Relaxed structures from a DFT study of cyclo[C(CH2CH3)CH2CH2CH2CH2CH] adsorbed on Ru(10-15)

They can include metastable forms and reference structures, such as a clean host or a free molecule. Learned potentials proposed many of the starting structures, and made any amorphous part.

A slab (C8H14Ru80), relaxed in rev-vdW-DF2 with the first 40 atoms held:
102
Lattice="12.5651 0 0 -1.1695 10.7792 0 0 0 25" pbc="T T F"
Ru 6.883 0.747 6
Ru 6.591 3.442 6
Ru 6.299 6.136 6
Ru 6.006 8.831 6
Ru 0.308 0.034 6.134
Ru 0.016 2.728 6.134
Ru -0.276 5.423 6.134
Ru -0.569 8.118 6.134
Ru 4.544 1.856 6.803
Ru 4.252 4.551 6.803
Ru 3.96 7.246 6.803
Ru 3.667 9.941 6.803
Ru 10.535 1.143 6.937
Ru 10.242 3.838 6.937
Ru 9.95 6.533 6.937
Ru 9.657 9.227 6.937
Ru 2.498 0.271 7.607
Ru 2.205 2.966 7.607
Ru 1.913 5.661 7.607
Ru 1.621 8.355 7.607
Ru 8.196 2.252 7.741
Ru 7.903 4.947 7.741
Ru 7.611 7.642 7.741
Ru 7.318 10.337 7.741
Ru 0.159 1.381 8.411
Ru -0.134 4.075 8.411
Ru -0.426 6.77 8.411
Ru -0.718 9.465 8.411
Ru 6.149 0.667 8.544
Ru 5.857 3.362 8.544
Ru 5.564 6.057 8.544
Ru 5.272 8.752 8.544
Ru 10.385 2.49 9.214
Ru 10.092 5.185 9.214
Ru 9.8 7.88 9.214
Ru 9.508 10.574 9.214
Ru 3.81 1.777 9.348
Ru 3.518 4.471 9.348
Ru 3.225 7.166 9.348
Ru 2.933 9.861 9.348
Ru 8.348 0.907 10.008
Ru 8.054 3.602 10.012
Ru 7.76 6.294 10.018
Ru 7.475 8.994 10.013
Ru 1.769 0.192 10.113
Ru 1.474 2.885 10.111
Ru 1.177 5.58 10.107
Ru 0.89 8.279 10.11
Ru 6.001 2.018 10.794
Ru 5.708 4.708 10.794
Ru 5.409 7.413 10.787
Ru 5.125 10.1 10.793
Ru 11.971 1.299 10.933
Ru 11.676 3.993 10.933
Ru 11.383 6.688 10.933
Ru 11.093 9.384 10.935
Ru 3.636 3.12 11.649
Ru 3.327 5.807 11.601
Ru 3.929 0.425 11.662
Ru 9.627 2.409 11.746
Ru 9.335 5.103 11.744
Ru 9.046 7.795 11.732
Ru 3.059 8.494 11.651
Ru 8.755 10.495 11.742
Ru 1.582 1.534 12.325
Ru 1.283 4.226 12.321
Ru 0.993 6.923 12.315
Ru 0.699 9.618 12.328
Ru 7.551 0.832 12.466
Ru 7.257 3.517 12.471
Ru 6.984 6.211 12.463
Ru 6.688 8.927 12.472
Ru 11.887 2.652 13.078
Ru 11.598 5.35 13.081
Ru 11.307 8.039 13.08
Ru 11.013 10.737 13.079
Ru 5.325 1.94 13.231
Ru 4.44 10.047 13.228
Ru 4.992 4.606 13.253
Ru 4.714 7.336 13.291
H 7.499 8.989 14.617
H 2.474 5.967 14.756
H 7.296 6.393 14.792
C 4.625 6.043 15.068
H 5.285 5.112 15.178
C 5.381 7.253 15.356
H 2.762 8.504 15.361
H 8.771 8.183 15.546
C 7.69 8.39 15.537
C 3.197 5.84 15.585
C 6.884 7.101 15.554
H 3.079 4.793 15.912
H 5.061 9.33 15.871
C 4.748 8.328 16.228
C 3.227 8.235 16.33
H 7.449 9.044 16.389
H 7.048 6.589 16.525
C 2.823 6.813 16.708
H 1.74 6.745 16.895
H 2.86 8.964 17.07
H 5.177 8.233 17.25
H 3.333 6.527 17.646

A slab (C8H14Ru80), relaxed in rev-vdW-DF2 with the first 40 atoms held:
102
Lattice="12.5651 0 0 -1.1695 10.7792 0 0 0 25" pbc="T T F"
Ru 6.883 0.747 6
Ru 6.591 3.442 6
Ru 6.299 6.136 6
Ru 6.006 8.831 6
Ru 0.308 0.034 6.134
Ru 0.016 2.728 6.134
Ru -0.276 5.423 6.134
Ru -0.569 8.118 6.134
Ru 4.544 1.856 6.803
Ru 4.252 4.551 6.803
Ru 3.96 7.246 6.803
Ru 3.667 9.941 6.803
Ru 10.535 1.143 6.937
Ru 10.242 3.838 6.937
Ru 9.95 6.533 6.937
Ru 9.657 9.227 6.937
Ru 2.498 0.271 7.607
Ru 2.205 2.966 7.607
Ru 1.913 5.661 7.607
Ru 1.621 8.355 7.607
Ru 8.196 2.252 7.741
Ru 7.903 4.947 7.741
Ru 7.611 7.642 7.741
Ru 7.318 10.337 7.741
Ru 0.159 1.381 8.411
Ru -0.134 4.075 8.411
Ru -0.426 6.77 8.411
Ru -0.718 9.465 8.411
Ru 6.149 0.667 8.544
Ru 5.857 3.362 8.544
Ru 5.564 6.057 8.544
Ru 5.272 8.752 8.544
Ru 10.385 2.49 9.214
Ru 10.092 5.185 9.214
Ru 9.8 7.88 9.214
Ru 9.508 10.574 9.214
Ru 3.81 1.777 9.348
Ru 3.518 4.471 9.348
Ru 3.225 7.166 9.348
Ru 2.933 9.861 9.348
Ru 8.347 0.908 10.007
Ru 8.056 3.599 10.01
Ru 7.762 6.296 10.011
Ru 7.47 8.989 10.007
Ru 1.766 0.189 10.115
Ru 1.476 2.885 10.117
Ru 1.182 5.582 10.115
Ru 0.887 8.276 10.121
Ru 6.004 2.015 10.795
Ru 5.713 4.713 10.795
Ru 5.419 7.404 10.795
Ru 5.125 10.098 10.794
Ru 11.973 1.299 10.944
Ru 11.679 3.991 10.944
Ru 11.392 6.691 10.946
Ru 11.095 9.393 10.93
Ru 3.929 0.425 11.648
Ru 3.638 3.123 11.641
Ru 3.344 5.815 11.647
Ru 3.048 8.512 11.648
Ru 9.629 2.4 11.736
Ru 9.335 5.107 11.726
Ru 9.053 7.798 11.714
Ru 8.745 10.488 11.717
Ru 1.597 1.55 12.319
Ru 1.285 4.224 12.326
Ru 0.998 6.925 12.325
Ru 0.71 9.604 12.325
Ru 7.551 0.819 12.472
Ru 7.259 3.516 12.472
Ru 6.966 6.208 12.475
Ru 6.671 8.905 12.471
Ru 11.913 2.664 13.082
Ru 11.603 5.337 13.114
Ru 11.32 8.039 13.131
Ru 11.009 10.751 13.143
Ru 5.321 1.941 13.23
Ru 5.034 4.636 13.231
Ru 4.739 7.332 13.23
Ru 4.45 10.027 13.231
H 10.155 5.187 14.506
H 0.054 0.733 14.717
H 9.426 9.381 14.947
H 1.015 9.563 14.859
C 10.52 9.388 14.997
H 9.175 7.157 15.256
C 11.131 8.088 15.259
H 11.728 5.465 15.477
C 10.623 5.57 15.468
C 11.105 10.669 15.518
H 0.537 7.234 15.613
C 10.161 7.005 15.729
C 0.682 9.377 15.903
H 11.488 0.468 16.027
C -0.088 8.064 15.983
H 10.241 4.848 16.206
H 1.536 0.7 16.372
C -0.193 10.531 16.374
H 1.601 9.316 16.507
H 10.012 7.143 16.82
H -0.289 7.847 17.055
H -0.51 10.343 17.416

A slab (C8H14Ru80), relaxed in rev-vdW-DF2 with the first 40 atoms held:
102
Lattice="12.5651 0 0 -1.1695 10.7792 0 0 0 25" pbc="T T F"
Ru 6.883 0.747 6
Ru 6.591 3.442 6
Ru 6.299 6.136 6
Ru 6.006 8.831 6
Ru 0.308 0.034 6.134
Ru 0.016 2.728 6.134
Ru -0.276 5.423 6.134
Ru -0.569 8.118 6.134
Ru 4.544 1.856 6.803
Ru 4.252 4.551 6.803
Ru 3.96 7.246 6.803
Ru 3.667 9.941 6.803
Ru 10.535 1.143 6.937
Ru 10.242 3.838 6.937
Ru 9.95 6.533 6.937
Ru 9.657 9.227 6.937
Ru 2.498 0.271 7.607
Ru 2.205 2.966 7.607
Ru 1.913 5.661 7.607
Ru 1.621 8.355 7.607
Ru 8.196 2.252 7.741
Ru 7.903 4.947 7.741
Ru 7.611 7.642 7.741
Ru 7.318 10.337 7.741
Ru 0.159 1.381 8.411
Ru -0.134 4.075 8.411
Ru -0.426 6.77 8.411
Ru -0.718 9.465 8.411
Ru 6.149 0.667 8.544
Ru 5.857 3.362 8.544
Ru 5.564 6.057 8.544
Ru 5.272 8.752 8.544
Ru 10.385 2.49 9.214
Ru 10.092 5.185 9.214
Ru 9.8 7.88 9.214
Ru 9.508 10.574 9.214
Ru 3.81 1.777 9.348
Ru 3.518 4.471 9.348
Ru 3.225 7.166 9.348
Ru 2.933 9.861 9.348
Ru 8.345 0.905 10.014
Ru 8.055 3.602 10.009
Ru 7.761 6.293 10.013
Ru 7.47 8.991 10.02
Ru 1.765 0.193 10.113
Ru 1.476 2.885 10.113
Ru 1.184 5.58 10.113
Ru 0.884 8.277 10.109
Ru 5.998 2.008 10.783
Ru 5.712 4.716 10.791
Ru 5.417 7.397 10.765
Ru 5.125 10.099 10.787
Ru 11.968 1.3 10.932
Ru 11.678 3.996 10.934
Ru 11.383 6.688 10.935
Ru 11.089 9.383 10.933
Ru 3.922 0.423 11.644
Ru 3.351 5.838 11.646
Ru 3.038 8.513 11.62
Ru 9.628 2.407 11.746
Ru 3.635 3.119 11.654
Ru 9.332 5.106 11.746
Ru 9.039 7.798 11.743
Ru 8.746 10.491 11.749
Ru 1.577 1.534 12.328
Ru 1.286 4.23 12.324
Ru 0.996 6.925 12.322
Ru 0.692 9.621 12.326
Ru 7.561 0.838 12.461
Ru 7.254 3.503 12.468
Ru 6.968 6.199 12.467
Ru 6.674 8.885 12.468
Ru 11.886 2.656 13.077
Ru 11.601 5.351 13.08
Ru 11.302 8.043 13.08
Ru 11.004 10.737 13.078
Ru 5.317 1.952 13.208
Ru 5.04 4.619 13.239
Ru 4.672 7.326 13.284
Ru 4.397 10.043 13.301
H 7.26 8.687 14.658
H 3.687 4.506 14.822
H 5.138 10.777 14.792
C 4.237 8.675 15.194
H 3.146 8.709 15.306
C 4.824 7.351 15.413
H 6.778 6.413 15.558
C 4.929 9.941 15.631
H 5.296 4.684 15.7
H 2.836 6.53 15.666
C 4.205 4.866 15.754
C 7.049 8.553 15.75
C 3.862 6.332 16.02
C 6.241 7.283 15.975
H 6.904 10.685 16.143
H 8.044 8.468 16.214
C 6.309 9.769 16.282
H 4.248 10.525 16.269
H 3.814 4.189 16.529
H 3.85 6.505 17.117
H 6.169 7.108 17.071
H 6.154 9.647 17.369

A slab (C8H14Ru80), relaxed in rev-vdW-DF2 with the first 40 atoms held:
102
Lattice="12.5651 0 0 -1.1695 10.7792 0 0 0 25" pbc="T T F"
Ru 6.883 0.747 6
Ru 6.591 3.442 6
Ru 6.299 6.136 6
Ru 6.006 8.831 6
Ru 0.308 0.034 6.134
Ru 0.016 2.728 6.134
Ru -0.276 5.423 6.134
Ru -0.569 8.118 6.134
Ru 4.544 1.856 6.803
Ru 4.252 4.551 6.803
Ru 3.96 7.246 6.803
Ru 3.667 9.941 6.803
Ru 10.535 1.143 6.937
Ru 10.242 3.838 6.937
Ru 9.95 6.533 6.937
Ru 9.657 9.227 6.937
Ru 2.498 0.271 7.607
Ru 2.205 2.966 7.607
Ru 1.913 5.661 7.607
Ru 1.621 8.355 7.607
Ru 8.196 2.252 7.741
Ru 7.903 4.947 7.741
Ru 7.611 7.642 7.741
Ru 7.318 10.337 7.741
Ru 0.159 1.381 8.411
Ru -0.134 4.075 8.411
Ru -0.426 6.77 8.411
Ru -0.718 9.465 8.411
Ru 6.149 0.667 8.544
Ru 5.857 3.362 8.544
Ru 5.564 6.057 8.544
Ru 5.272 8.752 8.544
Ru 10.385 2.49 9.214
Ru 10.092 5.185 9.214
Ru 9.8 7.88 9.214
Ru 9.508 10.574 9.214
Ru 3.81 1.777 9.348
Ru 3.518 4.471 9.348
Ru 3.225 7.166 9.348
Ru 2.933 9.861 9.348
Ru 8.348 0.903 10.01
Ru 8.055 3.602 10.011
Ru 7.763 6.294 10.007
Ru 7.47 8.992 10.008
Ru 1.768 0.19 10.117
Ru 1.474 2.886 10.115
Ru 1.179 5.581 10.119
Ru 0.889 8.273 10.114
Ru 6.006 2.017 10.795
Ru 5.712 4.709 10.795
Ru 5.417 7.403 10.794
Ru 5.127 10.1 10.795
Ru 11.97 1.297 10.947
Ru 11.685 3.998 10.95
Ru 11.39 6.698 10.935
Ru 11.096 9.384 10.942
Ru 3.93 0.427 11.642
Ru 3.637 3.12 11.646
Ru 3.34 5.817 11.647
Ru 3.051 8.51 11.647
Ru 9.628 2.411 11.719
Ru 9.348 5.102 11.718
Ru 9.038 7.795 11.716
Ru 8.751 10.485 11.735
Ru 1.574 1.529 12.327
Ru 1.292 4.228 12.325
Ru 1.007 6.913 12.325
Ru 0.714 9.627 12.321
Ru 7.551 0.821 12.472
Ru 7.258 3.515 12.474
Ru 6.964 6.21 12.471
Ru 6.673 8.903 12.473
Ru 11.892 2.642 13.12
Ru 11.641 5.333 13.145
Ru 11.305 8.056 13.137
Ru 11.034 10.743 13.083
Ru 5.327 1.941 13.231
Ru 5.032 4.638 13.23
Ru 4.741 7.331 13.231
Ru 4.444 10.025 13.231
H 10.305 2.55 14.396
H 11.596 8.829 14.809
H 9.744 6.686 14.9
C 10.839 6.647 14.96
H 9.361 4.502 15.273
H 0.994 5.274 15.316
C 11.367 5.322 15.263
C 10.732 2.841 15.407
H 11.829 2.669 15.472
H 1.048 7.725 15.457
C 11.456 7.899 15.536
C 10.345 4.286 15.723
C 0.14 5.25 16.014
H 10.266 2.103 16.077
C 0.249 7.729 16.22
H 10.71 8.354 16.212
H 0.205 4.284 16.54
H 10.222 4.396 16.821
H 0.436 8.597 16.872
C 0.295 6.415 16.995
H 1.252 6.327 17.534
H -0.509 6.39 17.754

A slab (C8H14Ru80), relaxed in rev-vdW-DF2 with the first 40 atoms held:
102
Lattice="12.5651 0 0 -1.1695 10.7792 0 0 0 25" pbc="T T F"
Ru 6.883 0.747 6
Ru 6.591 3.442 6
Ru 6.299 6.136 6
Ru 6.006 8.831 6
Ru 0.308 0.034 6.134
Ru 0.016 2.728 6.134
Ru -0.276 5.423 6.134
Ru -0.569 8.118 6.134
Ru 4.544 1.856 6.803
Ru 4.252 4.551 6.803
Ru 3.96 7.246 6.803
Ru 3.667 9.941 6.803
Ru 10.535 1.143 6.937
Ru 10.242 3.838 6.937
Ru 9.95 6.533 6.937
Ru 9.657 9.227 6.937
Ru 2.498 0.271 7.607
Ru 2.205 2.966 7.607
Ru 1.913 5.661 7.607
Ru 1.621 8.355 7.607
Ru 8.196 2.252 7.741
Ru 7.903 4.947 7.741
Ru 7.611 7.642 7.741
Ru 7.318 10.337 7.741
Ru 0.159 1.381 8.411
Ru -0.134 4.075 8.411
Ru -0.426 6.77 8.411
Ru -0.718 9.465 8.411
Ru 6.149 0.667 8.544
Ru 5.857 3.362 8.544
Ru 5.564 6.057 8.544
Ru 5.272 8.752 8.544
Ru 10.385 2.49 9.214
Ru 10.092 5.185 9.214
Ru 9.8 7.88 9.214
Ru 9.508 10.574 9.214
Ru 3.81 1.777 9.348
Ru 3.518 4.471 9.348
Ru 3.225 7.166 9.348
Ru 2.933 9.861 9.348
Ru 8.349 0.908 10.012
Ru 8.057 3.603 10.01
Ru 7.761 6.296 10.012
Ru 7.471 8.989 10.019
Ru 1.766 0.194 10.111
Ru 1.479 2.887 10.115
Ru 1.181 5.58 10.11
Ru 0.885 8.275 10.109
Ru 6.005 2.014 10.787
Ru 5.709 4.713 10.794
Ru 5.417 7.402 10.797
Ru 5.116 10.11 10.783
Ru 11.97 1.3 10.933
Ru 11.678 3.994 10.934
Ru 11.384 6.687 10.932
Ru 11.09 9.383 10.934
Ru 3.931 0.411 11.645
Ru 3.343 5.812 11.649
Ru 3.031 8.501 11.601
Ru 9.628 2.408 11.747
Ru 3.639 3.117 11.663
Ru 9.334 5.104 11.745
Ru 9.043 7.796 11.744
Ru 8.752 10.493 11.737
Ru 1.577 1.535 12.328
Ru 1.288 4.228 12.326
Ru 0.99 6.921 12.322
Ru 0.699 9.615 12.317
Ru 7.564 0.849 12.459
Ru 7.26 3.521 12.468
Ru 6.963 6.212 12.473
Ru 6.694 8.914 12.462
Ru 11.888 2.651 13.079
Ru 11.595 5.348 13.079
Ru 11.304 8.044 13.08
Ru 11.012 10.736 13.08
Ru 5.32 1.945 13.235
Ru 5.031 4.634 13.23
Ru 4.698 7.296 13.255
Ru 4.419 10.023 13.277
H 7.071 9.152 14.67
H 2.404 7.87 15.037
H 2.076 10.338 15
C 4.4 8.73 15.075
H 5.074 7.81 15.17
H 8.296 0.045 15.253
C 5.149 9.957 15.304
H 5.481 1.193 15.401
C 6.656 9.845 15.449
C 3.024 8.513 15.686
C 2.316 9.839 15.961
C 5.679 0.323 16.09
H 1.354 9.65 16.463
H 3.153 7.963 16.64
H 6.416 0.728 16.806
C 7.092 9.301 16.815
C 3.205 10.745 16.809
H 8.189 9.246 16.877
H 6.69 8.29 16.982
H 3.843 0.889 17.088
H 6.739 9.948 17.633
H 3.451 10.22 17.75
